Relaxed surfaces of Cu19Li9Sr2 (P-3m1)

Miller indices refer to the conventional cell with roughly a = 4.8 Å, c = 24.6 Å. A slab's termination, or an adsorbate's site, needn't be the most stable one. Unless it was free, the lattice is the bulk crystal's, which may come from another functional.

A (0001) slab (19 Cu, 9 Li and 2 Sr atoms), relaxed in r2SCAN+rVV10 with the first 22 atoms held:
30
Lattice="4.806 0 0 -2.403 4.1621 0 0 0 37.5478" pbc="T T F"
Li 0 2.775 12.183
Cu 1.201 0.693 13.666
Cu 3.605 0.693 13.666
Cu 2.403 2.775 13.666
Li 0 2.775 15.137
Cu 2.403 1.387 15.634
Li 0 0 16.129
Cu 2.403 0 17.603
Cu -1.201 2.081 17.603
Cu 1.201 2.081 17.603
Li 0 0 19.077
Cu 0 2.775 19.572
Li 2.403 1.387 20.069
Cu 0 1.387 21.54
Cu -1.202 3.469 21.54
Cu 1.202 3.469 21.54
Li 2.403 1.387 23.023
Cu 0 0 23.506
Li 0 2.775 23.966
Cu 1.211 0.699 25.461
Cu 3.595 0.699 25.461
Cu 2.403 2.764 25.461
Sr 2.403 1.387 7.772
Cu 0 1.399 9.735
Cu -1.191 3.463 9.735
Cu 1.191 3.463 9.735
Li 2.403 1.387 11.24
Cu 0 0 11.696
Sr 0 2.775 27.514
Li 0 0 30.333

A (10-10) slab (57 Cu, 27 Li and 6 Sr atoms), relaxed in r2SCAN+rVV10 with the first 30 atoms held:
90
Lattice="4.806 0 0 0 24.4893 0 0 0 27.2037" pbc="T T F"
Cu 1.201 0 11.862
Cu 3.604 0 11.862
Cu 0 16.631 12.545
Li 2.403 2.466 12.556
Cu 0 3.937 12.556
Li 2.403 5.42 12.556
Sr 2.403 14.586 12.556
Li 2.403 18.127 12.556
Cu 2.403 22.52 12.556
Cu 1.211 7.858 13.244
Cu 3.595 7.858 13.244
Cu 1.201 20.552 13.25
Cu 3.605 20.552 13.25
Cu 2.403 0 13.943
Li 0 1.474 13.943
Cu 0 5.903 13.943
Li 0 12.245 13.943
Cu 0 18.586 13.943
Li 0 23.015 13.943
Cu 1.201 3.937 14.636
Cu 3.605 3.937 14.636
Cu 1.211 16.631 14.642
Cu 3.595 16.631 14.642
Cu 2.403 1.969 15.33
Li 2.403 6.363 15.33
Cu 0 7.858 15.342
Sr 2.403 9.903 15.33
Li 2.403 19.07 15.33
Cu 0 20.552 15.33
Li 2.403 22.024 15.33
Cu 1.232 0.102 7.786
Cu 3.574 0.102 7.786
Li 2.403 9.997 8.28
Li 0 18.184 8.327
Li 0 2.407 8.435
Cu 2.403 3.79 8.404
Li 0 5.498 8.395
Cu 0 22.59 8.42
Cu 2.403 16.461 8.499
Sr 0 14.383 8.925
Cu 1.184 20.63 9.102
Cu 3.622 20.63 9.102
Cu 1.175 7.89 9.152
Cu 3.631 7.89 9.152
Cu 2.403 18.627 9.637
Cu 2.403 5.874 9.682
Li 2.403 23.018 9.683
Cu 0 0.046 9.793
Li 2.403 1.455 9.817
Cu 1.197 3.928 10.438
Cu 3.609 3.928 10.438
Cu 1.187 16.733 10.497
Cu 3.619 16.733 10.497
Li 0 6.357 11.141
Li 0 19.105 11.119
Li 0 22.04 11.135
Cu 0 1.98 11.199
Cu 2.403 7.808 11.184
Sr 0 9.946 11.226
Cu 2.403 20.539 11.158
Cu 1.204 24.475 16.025
Cu 3.602 24.475 16.025
Sr 0 14.512 16.638
Li 0 2.472 16.745
Cu 2.403 3.967 16.725
Cu 2.403 16.617 16.692
Li 0 18.11 16.734
Li 0 5.415 16.764
Cu 0 22.504 16.753
Cu 1.188 7.791 17.385
Cu 3.618 7.791 17.385
Cu 1.198 20.528 17.449
Cu 3.608 20.528 17.449
Li 2.403 22.975 18.013
Cu 0 0.002 18.085
Li 2.403 1.507 18.173
Cu 2.403 5.908 18.244
Cu 2.403 18.55 18.156
Cu 1.175 16.545 18.723
Cu 3.631 16.545 18.723
Cu 1.186 3.922 18.779
Cu 3.62 3.922 18.779
Sr 0 10.154 18.96
Cu 0 1.952 19.327
Cu 2.403 8.077 19.383
Li 0 22.036 19.44
Li 0 18.945 19.479
Cu 2.403 20.566 19.479
Li 0 6.356 19.553
Li 2.403 14.416 19.559

A (10-11) slab (57 Cu, 27 Li and 6 Sr atoms), relaxed in r2SCAN+rVV10 with the first 32 atoms held:
90
Lattice="4.806 0 0 2.403 24.8405 0 0 0 27.4971" pbc="T T F"
Li 2.403 4.181 11.591
Li 2.403 21.992 11.803
Cu 4.806 23.446 12.05
Li 4.806 0.059 12.297
Li 4.806 17.87 12.51
Cu 1.211 6.47 12.678
Cu 3.595 6.47 12.678
Cu 2.403 19.332 12.758
Cu 4.806 4.425 13.039
Li 4.806 20.782 13.005
Sr 2.403 13.218 13.126
Cu 1.201 2.37 13.393
Cu 3.605 2.37 13.393
Cu 4.806 15.235 13.458
Cu 2.403 0.314 13.748
Li 2.403 16.708 13.72
Li 4.806 10.677 14.102
Cu 3.604 23.097 14.102
Cu 6.007 23.097 14.102
Li 2.403 4.646 14.484
Cu 2.403 21.039 14.456
Cu 4.806 6.118 14.746
Cu 3.605 18.983 14.81
Cu 6.007 18.983 14.81
Sr 2.403 8.136 15.077
Li 4.806 0.571 15.199
Cu 4.806 16.929 15.164
Cu 2.403 2.021 15.446
Cu 3.595 14.884 15.526
Cu 6.017 14.884 15.526
Li 4.806 3.483 15.694
Li 4.806 21.295 15.906
Li 4.806 22.731 7.781
Cu 2.403 24.136 7.965
Li 2.403 0.918 8.223
Li 2.403 9.536 8.292
Li 2.403 18.589 8.45
Cu 1.174 7.272 8.695
Cu 3.632 7.272 8.695
Cu 4.806 20.058 8.666
Cu 2.403 5.188 9.018
Li 2.403 21.541 9.018
Cu 1.217 3.144 9.335
Cu 3.589 3.144 9.335
Sr 4.806 13.64 9.439
Cu 2.403 15.824 9.42
Cu 4.806 1.068 9.595
Li 4.806 17.354 9.675
Cu 3.61 23.844 9.977
Cu 6.002 23.844 9.977
Li 4.806 5.393 10.309
Cu 4.806 21.761 10.334
Cu 2.403 6.901 10.684
Cu 3.605 19.687 10.683
Cu 6.007 19.687 10.683
Cu 2.403 17.635 10.995
Li 2.403 1.281 11.079
Sr 4.806 8.921 11.096
Cu 4.806 2.723 11.342
Cu 3.614 15.604 11.454
Cu 5.998 15.604 11.454
Cu 2.403 22.755 16.152
Li 4.806 24.197 16.424
Li 2.403 17.148 16.639
Cu 1.193 5.738 16.748
Cu 3.613 5.738 16.748
Cu 4.806 18.617 16.859
Sr 4.806 12.438 17.105
Cu 2.403 3.705 17.204
Li 2.403 20.063 17.194
Cu 1.206 1.641 17.528
Cu 3.6 1.641 17.528
Cu 2.403 14.449 17.519
Li 4.806 15.981 17.904
Cu 2.403 24.418 17.9
Cu 3.619 22.345 18.164
Cu 5.993 22.345 18.164
Li 4.806 3.975 18.528
Cu 4.806 20.309 18.519
Cu 2.403 5.518 18.778
Sr 4.806 7.701 18.759
Cu 3.592 18.217 18.864
Cu 6.02 18.217 18.864
Cu 2.403 16.171 19.184
Li 4.806 24.561 19.287
Cu 4.806 1.347 19.54
Cu 3.633 14.091 19.507
Cu 5.979 14.091 19.507
Li 2.403 2.771 19.733
Li 2.403 11.832 19.909

A (01-12) slab (57 Cu, 27 Li and 6 Sr atoms), relaxed in r2SCAN+rVV10 with the first 30 atoms held:
90
Lattice="4.806 0 0 0 25.8654 0 0 0 26.7475" pbc="T T F"
Cu 0 1.339 11.641
Li 0 14.272 11.641
Li 2.403 25.809 12.115
Cu 0 3.65 12.32
Cu 1.202 23.254 12.251
Cu 3.604 23.254 12.251
Cu 1.211 9.894 12.39
Cu 3.595 9.894 12.39
Li 0 20.734 12.375
Li 2.403 7.364 12.524
Cu 2.403 19.314 12.846
Cu 0 5.96 13.001
Li 2.403 4.567 13.474
Sr 0 17.382 13.514
Cu 2.403 21.616 13.54
Cu 1.201 2.009 13.611
Cu 3.604 2.009 13.611
Cu 0 8.268 13.681
Sr 2.403 12.502 13.708
Li 0 25.317 13.748
Cu 2.403 23.924 14.221
Cu 0 10.569 14.376
Li 0 22.52 14.698
Li 2.403 9.15 14.847
Cu 1.192 19.99 14.832
Cu 3.614 19.99 14.832
Cu 2.403 0.368 14.902
Cu 1.201 6.63 14.971
Cu 3.605 6.63 14.971
Li 0 4.075 15.107
Li 2.403 9.527 6.641
Li 0 25.02 7.695
Cu 2.403 24.846 8.112
Li 2.403 19.894 8.228
Cu 1.224 22.626 8.272
Cu 3.582 22.626 8.272
Cu 2.403 2.18 8.424
Li 0 6.029 8.521
Cu 1.165 8.531 8.532
Cu 3.641 8.531 8.532
Cu 0 18.237 8.876
Cu 2.403 4.434 9.106
Cu 0 20.604 9.214
Li 0 3.057 9.454
Cu 1.209 0.543 9.621
Cu 3.597 0.543 9.621
Cu 2.403 6.814 9.634
Sr 0 11.117 9.791
Sr 2.403 16.386 9.846
Li 2.403 23.978 10.188
Cu 0 22.665 10.291
Cu 2.403 9.127 10.48
Li 2.403 21.341 10.678
Cu 1.204 19.044 10.753
Cu 3.602 19.044 10.753
Li 0 7.748 10.897
Cu 1.195 5.26 11.001
Cu 3.611 5.26 11.001
Cu 0 24.918 11.022
Li 2.403 2.677 11.122
Li 2.403 15.634 15.314
Cu 2.403 2.697 15.569
Li 0 1.281 16.063
Cu 1.208 24.574 16.21
Cu 3.598 24.574 16.21
Cu 2.403 4.999 16.277
Cu 1.191 11.122 16.357
Cu 3.615 11.122 16.357
Li 2.403 22.058 16.371
Li 0 8.674 16.512
Cu 0 20.651 16.765
Cu 2.403 7.281 16.961
Sr 0 13.819 17.312
Li 0 5.912 17.363
Sr 2.403 18.668 17.355
Cu 1.188 3.378 17.535
Cu 3.618 3.378 17.535
Cu 0 22.968 17.548
Li 2.403 0.862 17.713
Cu 2.403 9.587 17.76
Cu 0 25.302 18.123
Cu 2.403 11.951 18.214
Cu 0 1.689 18.659
Cu 1.229 21.274 18.695
Cu 3.577 21.274 18.695
Li 2.403 23.788 18.674
Cu 1.17 7.869 18.884
Cu 3.636 7.869 18.884
Li 0 10.397 18.86
Li 2.403 5.35 19.017

A (11-21) slab (95 Cu, 45 Li and 10 Sr atoms), relaxed in r2SCAN+rVV10 with the first 63 atoms held:
150
Lattice="8.3242 0 0 4.1621 24.6069 0 0 0 28.9115" pbc="T T F"
Li 8.324 22.436 11.92
Cu 4.162 23.903 12.064
Li 4.162 0.763 12.208
Cu 6.937 1.256 12.257
Li 1.387 1.75 12.305
Cu 5.549 3.214 12.449
Cu 3.463 15.966 12.483
Cu 7.625 15.964 12.502
Li 1.387 4.69 12.594
Cu 4.162 5.171 12.641
Li 6.937 5.628 12.686
Cu 2.764 7.117 12.832
Cu 4.855 19.867 12.876
Cu 9.018 19.868 12.875
Sr 6.937 9.152 13.031
Li 4.162 11.482 13.26
Cu 6.243 23.786 13.26
Cu 10.405 23.786 13.26
Sr 9.712 13.813 13.489
Cu 3.469 3.097 13.644
Cu 7.631 3.097 13.645
Cu 5.561 15.847 13.688
Li 9.712 17.336 13.834
Cu 4.162 17.793 13.879
Li 6.937 18.275 13.926
Cu 4.861 6.999 14.037
Cu 9.023 7 14.018
Cu 11.1 19.75 14.071
Li 6.937 21.214 14.215
Cu 9.712 21.708 14.263
Li 4.162 22.201 14.312
Cu 8.324 23.668 14.456
Li 8.324 0.529 14.6
Cu 2.775 1.021 14.648
Li 5.549 1.515 14.697
Cu 1.387 2.979 14.84
Cu 3.463 15.729 14.894
Cu 7.625 15.731 14.874
Li 5.549 4.455 14.985
Cu 8.324 4.936 15.032
Li 2.775 5.394 15.077
Cu 6.926 6.882 15.223
Cu 4.855 19.633 15.266
Cu 9.018 19.633 15.268
Sr 2.775 8.917 15.423
Li 8.324 11.247 15.651
Cu 6.243 23.551 15.651
Cu 10.405 23.551 15.651
Sr 5.549 13.578 15.88
Cu 3.469 2.862 16.037
Cu 7.631 2.862 16.035
Cu 9.723 15.613 16.08
Li 5.549 17.101 16.226
Cu 8.324 17.559 16.271
Li 11.099 18.04 16.318
Cu 4.861 6.766 16.409
Cu 9.023 6.764 16.429
Cu 6.938 19.516 16.463
Li 11.099 20.98 16.606
Cu 5.549 21.474 16.655
Li 8.324 21.966 16.703
Cu 4.162 23.434 16.847
Li 4.162 0.294 16.991
Cu 3.471 16.299 7.845
Cu 8.918 20.385 8.132
Cu 4.968 20.456 8.15
Cu 6.148 24.168 8.533
Cu 10.503 24.348 8.549
Cu 7.52 3.434 8.893
Cu 3.573 3.507 8.895
Cu 5.591 16.342 9.009
Li 9.789 17.855 9.009
Cu 4.188 18.306 9.035
Sr 9.751 14.178 9.107
Li 6.894 18.773 9.15
Cu 11.106 20.252 9.227
Cu 8.907 7.623 9.369
Li 7.099 9.597 9.448
Li 6.972 21.736 9.447
Cu 9.737 22.211 9.473
Li 4.121 22.661 9.529
Cu 8.325 24.14 9.648
Li 8.368 1.014 9.821
Cu 2.76 1.463 9.869
Li 5.513 1.939 9.926
Cu 1.384 3.427 9.99
Cu 7.634 16.199 10.115
Li 5.585 4.899 10.205
Cu 8.306 5.373 10.158
Li 2.705 5.806 10.248
Cu 3.476 16.285 10.152
Cu 6.874 7.286 10.539
Cu 4.848 20.136 10.463
Cu 9.024 20.118 10.452
Sr 2.697 9.437 10.818
Cu 6.245 24.006 10.863
Cu 10.404 24.035 10.863
Sr 5.57 14.012 11.128
Cu 3.463 3.341 11.226
Cu 7.639 3.31 11.227
Cu 9.724 16.143 11.322
Li 5.54 17.58 11.422
Cu 8.32 18.056 11.461
Li 11.119 18.56 11.518
Cu 9.021 7.122 11.645
Cu 4.833 7.257 11.629
Cu 6.937 20.002 11.681
Li 11.079 21.45 11.821
Cu 5.544 21.943 11.889
Cu 6.952 0.796 17.087
Li 1.399 1.301 17.075
Cu 5.552 2.743 17.267
Cu 3.463 15.507 17.254
Cu 7.641 15.487 17.285
Li 1.378 4.222 17.39
Li 6.944 5.192 17.443
Cu 4.174 4.701 17.466
Cu 2.766 6.622 17.569
Cu 4.869 19.396 17.677
Cu 8.999 19.378 17.674
Sr 6.81 8.756 17.77
Sr 9.719 13.293 18.116
Cu 6.222 23.298 18.058
Cu 10.425 23.335 18.064
Cu 5.594 15.405 18.39
Cu 3.481 2.646 18.452
Cu 7.634 2.658 18.455
Li 9.794 16.893 18.581
Cu 4.131 17.339 18.632
Li 6.851 17.766 18.58
Cu 8.999 6.547 18.735
Cu 11.097 19.309 18.743
Cu 4.786 6.573 18.888
Li 7.021 20.821 18.878
Cu 9.705 21.258 18.905
Li 4.073 21.689 18.964
Cu 8.321 23.215 19.114
Li 0.101 0.15 19.267
Cu 2.771 0.566 19.292
Li 5.46 1.001 19.366
Li 5.188 13.041 19.417
Cu 1.397 2.528 19.527
Cu 3.534 15.136 19.549
Li 5.644 4.083 19.636
Sr 2.542 8.755 19.626
Cu 8.366 4.49 19.794
Li 2.684 5.006 19.841
Cu 6.922 6.411 19.875
Cu 9.05 6.479 21.049
Li 5.024 6.718 21.483

A (01-11) slab (57 Cu, 27 Li and 6 Sr atoms), relaxed in r2SCAN+rVV10 with the first 41 atoms held:
90
Lattice="4.806 0 0 -2.403 24.8405 0 0 0 27.9805" pbc="T T F"
Li 0 5.808 11.85
Li 0 22.642 11.803
Cu -1.192 17.21 12.028
Cu 1.192 17.21 12.028
Cu 2.403 21.192 12.049
Cu 1.201 0.349 12.074
Cu 3.604 0.349 12.074
Cu 2.403 4.346 12.099
Cu 1.192 8.328 12.12
Cu 3.614 8.328 12.12
Li 2.403 12.769 12.074
Li 0 2.896 12.345
Li 0 19.73 12.298
Cu 2.403 6.517 13.136
Cu 2.403 23.364 13.088
Sr 0 10.693 13.834
Li 2.403 19.033 13.824
Li 2.403 2.151 13.879
Cu 0 0.697 14.126
Cu 1.202 4.695 14.149
Cu 3.604 4.695 14.149
Cu 0 17.556 14.064
Cu -1.201 21.54 14.102
Cu 1.201 21.54 14.102
Cu 2.403 8.679 14.188
Li 0 7.203 14.427
Sr 2.403 15.542 14.417
Li 0 24.084 14.373
Cu 0 19.718 15.115
Cu 0 2.871 15.163
Li 2.403 23.339 15.906
Li 2.403 6.505 15.953
Cu -1.211 17.908 16.132
Cu 1.211 17.908 16.132
Cu 1.201 1.046 16.177
Cu 3.604 1.046 16.177
Cu 0 5.044 16.202
Cu 1.211 9.025 16.223
Cu 3.595 9.025 16.223
Li 0 13.466 16.177
Cu 0 21.889 16.152
Li 2.403 5.137 7.745
Li 2.403 22.088 7.699
Cu 0 3.451 8.043
Cu 0 20.484 7.966
Cu -1.234 24.585 8.033
Cu 1.234 24.585 8.033
Cu 1.229 7.592 8.098
Cu 3.577 7.592 8.098
Li 2.403 2.137 8.301
Li 2.403 19.052 8.252
Cu 0 5.727 8.944
Cu 0 22.709 8.916
Li 0 1.429 9.824
Sr 2.403 9.97 9.784
Li 0 18.389 9.789
Cu 2.403 0.02 10.027
Cu 1.205 3.96 10.022
Cu 3.601 3.96 10.022
Cu 2.403 16.867 10
Cu -1.204 20.882 9.962
Cu 1.204 20.882 9.962
Cu 0 7.896 10.107
Li 2.403 6.478 10.281
Li 2.403 23.39 10.253
Sr 0 14.856 10.392
Cu 2.403 19.035 10.971
Cu 2.403 2.174 11.091
Li 2.403 20.429 16.426
Li 2.403 3.597 16.475
Cu 0 24.065 17.228
Cu 0 7.233 17.301
Sr 2.403 11.434 17.785
Li 0 2.892 18.026
Li 0 19.776 17.99
Cu 2.403 18.24 18.146
Cu 2.403 1.429 18.187
Cu 1.216 5.389 18.22
Cu 3.59 5.389 18.22
Cu 0 9.451 18.218
Cu -1.219 22.221 18.173
Cu 1.219 22.221 18.173
Sr 0 16.203 18.451
Li 2.403 24.698 18.509
Li 2.403 7.831 18.583
Cu 2.403 3.551 19.091
Cu 2.403 20.409 19.15
Cu -1.169 18.569 20.14
Cu 1.169 18.569 20.14
Li 2.403 16.926 21.565

A (02-21) slab (95 Cu, 45 Li and 10 Sr atoms), relaxed in r2SCAN+rVV10 with the first 66 atoms held:
150
Lattice="4.806 0 0 -2.403 49.1551 0 0 0 27.6124" pbc="T T F"
Cu 1.192 16.983 11.618
Cu 3.614 16.983 11.618
Cu 0 41.559 11.601
Cu 2.403 6.234 11.83
Li 0 22.414 11.847
Sr 2.403 39.523 11.786
Cu 2.403 20.948 11.971
Cu -1.201 45.526 11.972
Cu 1.201 45.526 11.972
Li 0 19.471 12.097
Li 2.403 1.821 12.205
Cu 0 0.352 12.33
Cu -1.201 24.93 12.33
Cu 1.201 24.93 12.33
Li 0 48.039 12.454
Li 2.403 30.389 12.562
Cu 1.202 4.334 12.687
Cu 3.604 4.334 12.687
Cu 0 28.912 12.688
Li 2.403 27.446 12.812
Cu 0 43.625 12.829
Sr 0 10.337 12.873
Cu -1.211 32.877 13.041
Cu 1.211 32.877 13.041
Cu 2.403 8.301 13.058
Li 0 6.81 13.173
Cu 2.403 23.026 13.187
Li 0 37.307 13.366
Cu 0 2.432 13.545
Li 2.403 18.649 13.559
Cu 0 17.158 13.675
Cu -1.211 41.737 13.692
Cu 1.211 41.737 13.692
Sr 2.403 15.121 13.859
Cu 0 30.988 13.903
Li 2.403 47.168 13.921
Cu 1.201 21.125 14.046
Cu 3.605 21.125 14.046
Cu 0 45.702 14.045
Li 2.403 44.225 14.171
Li 0 26.575 14.278
Cu 1.201 0.529 14.403
Cu 3.604 0.529 14.403
Cu 2.403 25.106 14.403
Li 0 23.637 14.528
Li 2.403 5.988 14.635
Cu 0 4.51 14.762
Cu -1.201 29.088 14.761
Cu 1.201 29.088 14.761
Li 2.403 3.044 14.886
Cu 0 19.224 14.903
Sr 2.403 35.091 14.947
Cu 1.211 8.476 15.115
Cu 3.595 8.476 15.115
Cu 0 33.055 15.131
Li 2.403 31.563 15.247
Cu 0 47.78 15.261
Li 0 12.906 15.44
Cu 2.403 27.186 15.619
Li 0 43.403 15.633
Cu 2.403 41.911 15.749
Cu 1.211 17.335 15.765
Cu 3.595 17.335 15.765
Sr 0 39.875 15.933
Cu 0 6.587 15.977
Li 2.403 22.767 15.994
Li 2.403 34.107 7.533
Li 2.403 22.196 7.72
Cu 0 20.574 7.846
Li 2.403 19.145 8.013
Cu 1.233 24.654 8.254
Cu 3.573 24.654 8.254
Li 0 30.093 8.402
Cu 2.403 28.379 8.564
Li 0 27.032 8.708
Cu 0 22.711 8.985
Cu -1.17 32.499 8.971
Cu 1.17 32.499 8.971
Li 0 18.278 9.478
Cu 2.403 16.723 9.598
Cu 2.403 30.557 9.66
Li 0 46.922 9.814
Li 2.403 10.122 9.883
Cu 1.203 20.797 9.867
Cu 3.603 20.797 9.867
Cu 2.403 45.311 9.945
Li 0 43.866 10.112
Sr 0 14.597 10.159
Li 2.403 26.192 10.169
Cu 1.232 0.202 10.315
Cu 3.574 0.202 10.315
Cu 0 24.773 10.262
Li 2.403 23.282 10.369
Li 0 5.723 10.508
Cu -1.197 28.697 10.58
Cu 1.197 28.697 10.58
Cu 2.403 4.106 10.659
Cu 2.403 18.868 10.693
Li 0 2.64 10.779
Sr 0 34.713 10.825
Cu 1.178 8.139 11.006
Cu 3.628 8.139 11.006
Cu 2.403 32.605 11.001
Li 0 31.155 11.087
Cu 2.403 47.435 11.075
Cu 0 26.83 11.5
Li 2.403 43.069 11.561
Cu 0 21.311 16.112
Cu -1.218 45.872 16.083
Cu 1.218 45.872 16.083
Li 2.403 19.822 16.263
Cu 2.403 0.728 16.439
Li 0 2.214 16.395
Cu -1.212 25.261 16.492
Cu 1.212 25.261 16.492
Li 2.403 48.303 16.652
Cu 1.216 4.692 16.8
Cu 3.59 4.692 16.8
Cu 2.403 29.299 16.837
Li 0 30.747 16.753
Sr 2.403 10.7 16.907
Cu 2.403 43.988 16.905
Li 0 27.805 16.986
Cu 0 8.68 17.143
Cu -1.188 33.178 17.17
Cu 1.188 33.178 17.17
Li 2.403 7.079 17.354
Cu 0 23.374 17.38
Cu 2.403 2.779 17.505
Cu 2.403 17.501 17.797
Li 0 19.017 17.815
Cu -1.175 42.083 17.784
Cu 1.175 42.083 17.784
Sr 0 15.466 17.941
Cu 1.218 21.453 18.154
Cu 3.588 21.453 18.154
Cu 2.403 31.374 18.177
Cu 0 25.498 18.515
Li 2.403 26.98 18.469
Sr 0 35.665 18.533
Li 2.403 23.891 18.71
Li 2.403 40.045 18.844
Cu -1.187 29.449 18.888
Cu 1.187 29.449 18.888
Cu 2.403 19.58 18.989
Cu 2.403 33.628 19.136
Li 0 31.927 19.448
Cu 0 27.54 19.593
Cu 1.174 17.683 19.813
Cu 3.632 17.683 19.813

A (20-21) slab (95 Cu, 45 Li and 10 Sr atoms), relaxed in r2SCAN+rVV10 with the first 62 atoms held:
150
Lattice="4.806 0 0 2.403 49.1551 0 0 0 27.0653" pbc="T T F"
Cu 2.403 29.931 11.424
Cu 4.806 46.606 11.448
Li 2.403 1.87 11.824
Li 4.806 18.531 11.847
Cu 4.806 3.335 11.949
Cu 3.604 27.913 11.948
Cu 6.008 27.913 11.948
Cu 2.403 20.009 11.972
Li 2.403 36.25 11.96
Cu 3.604 44.586 11.973
Cu 6.008 44.586 11.973
Li 2.403 4.813 12.074
Li 4.806 21.475 12.097
Cu 4.806 25.894 12.473
Cu 2.403 42.568 12.497
Sr 2.403 13.946 12.85
Li 4.806 30.271 12.845
Li 2.403 46.981 12.872
Cu 1.211 7.185 12.966
Cu 3.595 7.185 12.966
Cu 4.806 15.985 13.012
Cu 1.201 23.873 12.997
Cu 3.604 23.873 12.997
Cu 2.403 31.761 12.983
Cu 3.614 40.561 13.029
Cu 5.998 40.561 13.029
Cu 4.806 48.45 12.997
Li 4.806 0.764 13.122
Li 2.403 17.474 13.15
Sr 4.806 33.799 13.145
Cu 4.806 5.177 13.497
Cu 2.403 21.852 13.522
Li 2.403 26.271 13.897
Li 4.806 42.933 13.921
Cu 1.201 3.159 14.021
Cu 3.605 3.159 14.021
Li 4.806 11.496 14.034
Cu 1.201 19.832 14.047
Cu 3.605 19.832 14.047
Cu 4.806 27.737 14.022
Cu 2.403 44.41 14.046
Li 2.403 29.214 14.147
Li 4.806 45.876 14.171
Cu 2.403 1.14 14.546
Cu 4.806 17.814 14.571
Li 2.403 5.518 14.918
Li 4.806 22.228 14.946
Sr 2.403 38.348 14.923
Cu 3.595 31.586 15.039
Cu 6.017 31.586 15.039
Cu 4.806 7.007 15.056
Cu 1.211 15.807 15.102
Cu 3.595 15.807 15.102
Cu 2.403 23.697 15.071
Cu 4.806 40.386 15.086
Cu 3.604 48.274 15.071
Cu 6.007 48.274 15.071
Sr 2.403 9.045 15.218
Li 4.806 25.165 15.196
Li 2.403 41.876 15.223
Cu 4.806 29.579 15.571
Cu 2.403 46.253 15.595
Li 2.403 18.897 7.763
Cu 4.806 20.338 7.843
Li 2.403 21.972 7.991
Li 2.403 9.862 8.321
Li 4.806 47.364 8.808
Cu 1.175 7.646 8.932
Cu 3.631 7.646 8.932
Cu 2.403 16.25 8.94
Cu 1.233 24.306 8.927
Cu 3.573 24.306 8.927
Cu 2.403 48.781 8.879
Li 2.403 1.259 9.011
Sr 4.806 14.088 9.134
Li 4.806 17.806 9.061
Cu 4.806 22.264 9.317
Cu 2.403 5.59 9.423
Li 4.806 26.575 9.786
Li 2.403 43.29 9.821
Cu 1.218 3.577 9.915
Cu 3.588 3.577 9.915
Cu 1.202 20.233 9.872
Cu 3.604 20.233 9.872
Cu 2.403 27.983 9.919
Cu 4.806 44.785 9.924
Li 4.806 29.645 10.053
Li 2.403 46.275 10.147
Cu 4.806 1.529 10.354
Cu 2.403 18.199 10.354
Li 4.806 5.909 10.691
Li 2.403 22.59 10.796
Sr 4.806 38.797 10.845
Cu 2.403 7.432 10.943
Cu 4.806 24.066 10.927
Cu 3.629 31.933 10.943
Cu 5.983 31.933 10.943
Cu 3.611 48.655 10.902
Cu 6.001 48.655 10.902
Cu 1.193 16.21 10.984
Cu 3.613 16.21 10.984
Cu 2.403 40.765 10.966
Li 2.403 25.502 11.077
Sr 4.806 9.486 11.18
Li 4.806 42.257 11.155
Li 4.806 1.517 15.996
Li 2.403 18.159 16.026
Cu 2.403 3.01 16.109
Cu 4.806 19.643 16.119
Cu 3.61 27.547 16.118
Cu 6.002 27.547 16.118
Cu 3.62 44.232 16.086
Cu 5.992 44.232 16.086
Li 4.806 4.455 16.256
Li 2.403 21.106 16.332
Cu 4.806 42.239 16.577
Cu 2.403 25.517 16.662
Sr 4.806 13.515 16.886
Li 2.403 29.954 16.918
Sr 2.403 33.656 16.905
Cu 1.188 6.777 17.082
Cu 3.618 6.777 17.082
Cu 2.403 15.556 17.127
Cu 1.187 23.473 17.108
Cu 3.619 23.473 17.108
Cu 4.806 31.47 17.069
Cu 3.578 40.216 17.121
Cu 6.034 40.216 17.121
Li 4.806 46.533 17.051
Cu 2.403 48.125 17.107
Li 2.403 0.449 17.327
Li 4.806 17.105 17.383
Cu 4.806 21.471 17.629
Cu 2.403 4.832 17.774
Li 4.806 38.051 17.837
Li 4.806 25.771 18.025
Cu 2.403 27.42 18.141
Cu 1.187 2.813 18.153
Cu 3.619 2.813 18.153
Cu 1.213 19.415 18.153
Cu 3.593 19.415 18.153
Li 4.806 28.865 18.209
Cu 4.806 0.804 18.51
Cu 2.403 17.405 18.645
Sr 4.806 9.017 18.83
Li 4.806 5.175 19.102
Cu 2.403 6.901 19.092
Cu 1.173 15.359 19.139
Cu 3.633 15.359 19.139
Li 2.403 13.143 19.735
